Relaxed structures from a DFT study of these cases:
- a 2-atom Au cluster on monolayer 1T-HfS2
- a single Au adatom on monolayer 1T-HfS2
- a 3-atom Au cluster on monolayer 1T-HfS2
- a 4-atom Au cluster on monolayer 1T-HfS2
- a 5-atom Au cluster on monolayer 1T-HfS2
- a 6-atom Au cluster on monolayer 1T-HfS2

They can include metastable forms and reference structures, such as a clean host or a free molecule. Learned potentials proposed many of the starting structures, and made any amorphous part.

A slab (Au6Hf16S32), relaxed in PBEsol:
54
Lattice="14.3895 0 0 7.1948 12.4617 0 0 0 21.1873" pbc="T T F"
S 12.552 5.185 1.948
S 16.215 5.164 1.942
S 10.766 8.278 1.948
S 14.365 8.294 1.876
S 18.02 8.279 1.94
S 19.812 11.439 1.94
S 12.579 11.46 1.942
S 16.179 11.466 1.94
S 3.606 2.082 1.989
S 7.202 2.086 1.996
S 10.774 2.094 1.964
S 14.396 2.083 1.969
S 5.407 5.194 1.996
S 8.988 5.189 1.991
S 7.201 8.283 1.964
S 9.003 11.425 1.969
Hf 14.394 6.224 3.32
Hf 16.173 9.338 3.326
Hf 12.587 9.353 3.32
Hf 0.001 0 3.407
Hf 3.594 0 3.43
Hf 1.797 3.113 3.43
Hf 5.4 3.118 3.438
Hf 8.993 3.128 3.442
Hf 12.59 3.115 3.407
Hf 7.206 6.224 3.442
Hf 10.782 6.225 3.433
Hf 17.967 6.232 3.416
Hf 8.992 9.346 3.408
Hf 19.79 9.358 3.372
Hf 14.381 12.443 3.416
Hf 17.999 12.46 3.372
S 12.585 1.034 4.847
S 14.38 4.184 4.835
S 12.615 7.283 4.849
S 16.139 7.287 4.786
S 14.38 10.334 4.786
S 7.188 10.381 4.847
S 10.814 10.362 4.836
S 17.985 10.384 4.81
S 1.796 1.037 4.869
S 5.405 1.027 4.876
S 9.022 1.041 4.893
S 3.592 4.167 4.876
S 7.196 4.155 4.896
S 10.805 4.155 4.878
S 5.412 7.293 4.893
S 9 7.279 4.878
Au 18.461 7.575 6.857
Au 15.793 12.201 6.857
Au 13.576 7.839 6.959
Au 17.269 9.97 7.066
Au 16.052 7.692 7.872
Au 14.688 10.057 7.872

A slab (Au6Hf16S32), relaxed in rev-vdW-DF2:
54
Lattice="14.5171 0 0 7.2586 12.5722 0 0 0 21.3752" pbc="T T F"
S 14.487 8.364 1.911
S 18.182 8.363 1.939
S 16.333 11.565 1.939
S 3.63 2.096 2.021
S 7.266 2.118 2.003
S 10.88 2.121 1.996
S 14.519 2.096 2.017
S 5.468 5.233 2.002
S 9.071 5.237 2.019
S 12.669 5.229 1.99
S 16.338 5.199 1.961
S 7.278 8.363 1.995
S 10.863 8.358 1.991
S 9.075 11.526 2.018
S 12.672 11.55 1.961
S 19.997 11.545 1.969
Hf 16.324 9.425 3.341
Hf 14.527 6.283 3.37
Hf 18.129 6.286 3.397
Hf 12.704 9.439 3.371
Hf 19.963 9.439 3.395
Hf 14.508 12.557 3.398
Hf 18.156 12.568 3.395
Hf -0.001 -0.001 3.466
Hf 3.627 0 3.472
Hf 1.814 3.141 3.471
Hf 5.446 3.144 3.462
Hf 12.702 3.143 3.458
Hf 9.073 3.153 3.471
Hf 7.267 6.282 3.472
Hf 10.878 6.281 3.47
Hf 9.073 9.429 3.459
S 16.314 7.354 4.806
S 14.526 10.451 4.807
S 18.136 10.471 4.825
S 1.815 1.048 4.92
S 5.468 1.034 4.898
S 9.079 1.027 4.902
S 12.681 1.038 4.896
S 3.63 4.219 4.897
S 7.257 4.19 4.926
S 10.891 4.19 4.923
S 14.514 4.224 4.888
S 5.429 7.349 4.902
S 9.075 7.337 4.923
S 12.729 7.348 4.888
S 7.239 10.463 4.896
S 10.915 10.457 4.888
Au 16.077 12.368 7.048
Au 18.752 7.735 7.051
Au 13.694 7.907 7.09
Au 17.544 10.126 7.28
Au 16.237 7.776 7.889
Au 14.856 10.173 7.889

A slab (Au6Hf16S32), relaxed in PBEsol:
54
Lattice="14.3895 0 0 7.1948 12.4617 0 0 0 21.1873" pbc="T T F"
S 10.779 2.11 1.941
S 7.216 8.28 1.941
S 14.359 8.29 1.92
S 18 8.262 1.913
S 19.819 11.443 1.91
S 16.155 11.458 1.913
S 3.601 2.079 1.987
S 7.202 2.092 1.986
S 14.395 2.087 1.97
S 5.413 5.191 1.986
S 9 5.196 1.993
S 12.582 5.197 1.979
S 16.178 5.176 1.965
S 10.792 8.298 1.979
S 9.005 11.423 1.97
S 12.572 11.422 1.965
Hf 10.801 0.002 3.315
Hf 16.181 9.342 3.313
Hf 5.402 9.353 3.315
Hf 0.004 0.003 3.408
Hf 3.593 -0.001 3.431
Hf 1.796 3.113 3.431
Hf 5.397 3.116 3.435
Hf 8.998 3.131 3.433
Hf 12.59 3.113 3.417
Hf 7.21 6.227 3.432
Hf 10.803 6.237 3.442
Hf 14.391 6.237 3.416
Hf 17.968 6.218 3.391
Hf 8.991 9.347 3.417
Hf 12.597 9.345 3.416
Hf 14.369 12.452 3.391
S 17.979 10.38 4.736
S 12.566 1.02 4.829
S 16.195 7.303 4.825
S 7.166 10.372 4.829
S 14.422 10.374 4.826
S 1.788 1.032 4.872
S 5.404 1.03 4.869
S 9.001 1.023 4.864
S 10.8 4.149 4.878
S 3.594 4.165 4.869
S 7.198 4.156 4.883
S 14.384 4.159 4.864
S 5.386 7.284 4.864
S 8.993 7.279 4.878
S 12.606 7.278 4.873
S 10.794 10.377 4.864
Au 9.412 0.196 7.06
Au 4.876 8.053 7.06
Au 17.933 10.354 7.074
Au 18.533 9.073 9.332
Au 17.124 11.513 9.333
Au 17.782 10.266 11.511

A slab (Au6Hf16S32), relaxed in rev-vdW-DF2:
54
Lattice="14.5171 0 0 7.2586 12.5722 0 0 0 21.3752" pbc="T T F"
S 18.153 8.338 1.932
S 20.001 11.547 1.924
S 16.298 11.552 1.932
S 3.63 2.096 2.018
S 7.262 2.112 2.011
S 10.878 2.137 1.966
S 14.522 2.105 2.003
S 5.46 5.233 2.011
S 9.081 5.243 2.013
S 12.696 5.242 2.01
S 16.319 5.222 1.994
S 7.29 8.352 1.966
S 10.887 8.374 2.01
S 14.484 8.363 1.953
S 9.084 11.524 2.003
S 12.682 11.522 1.993
Hf 10.898 0.003 3.33
Hf 5.452 9.437 3.33
Hf 16.323 9.424 3.345
Hf 0.002 0.001 3.443
Hf 18.127 6.276 3.416
Hf 14.499 12.561 3.416
Hf 3.626 -0.001 3.467
Hf 5.444 3.143 3.468
Hf 12.702 3.141 3.455
Hf 16.329 3.141 3.467
Hf 9.077 3.161 3.46
Hf 7.275 6.28 3.46
Hf 10.897 6.292 3.473
Hf 14.519 6.291 3.452
Hf 9.072 9.43 3.454
Hf 12.708 9.429 3.452
S 18.146 10.477 4.758
S 1.803 1.041 4.909
S 5.458 1.037 4.904
S 9.089 1.029 4.882
S 12.67 1.024 4.863
S 3.627 4.208 4.905
S 7.261 4.192 4.919
S 10.892 4.185 4.915
S 14.513 4.195 4.906
S 9.071 7.34 4.915
S 12.714 7.341 4.91
S 5.436 7.357 4.882
S 16.341 7.367 4.862
S 7.222 10.46 4.863
S 10.89 10.471 4.906
S 14.55 10.468 4.862
Au 9.484 0.213 7.14
Au 4.927 8.107 7.139
Au 18.095 10.447 7.143
Au 18.701 9.143 9.431
Au 17.269 11.624 9.431
Au 17.923 10.348 11.636
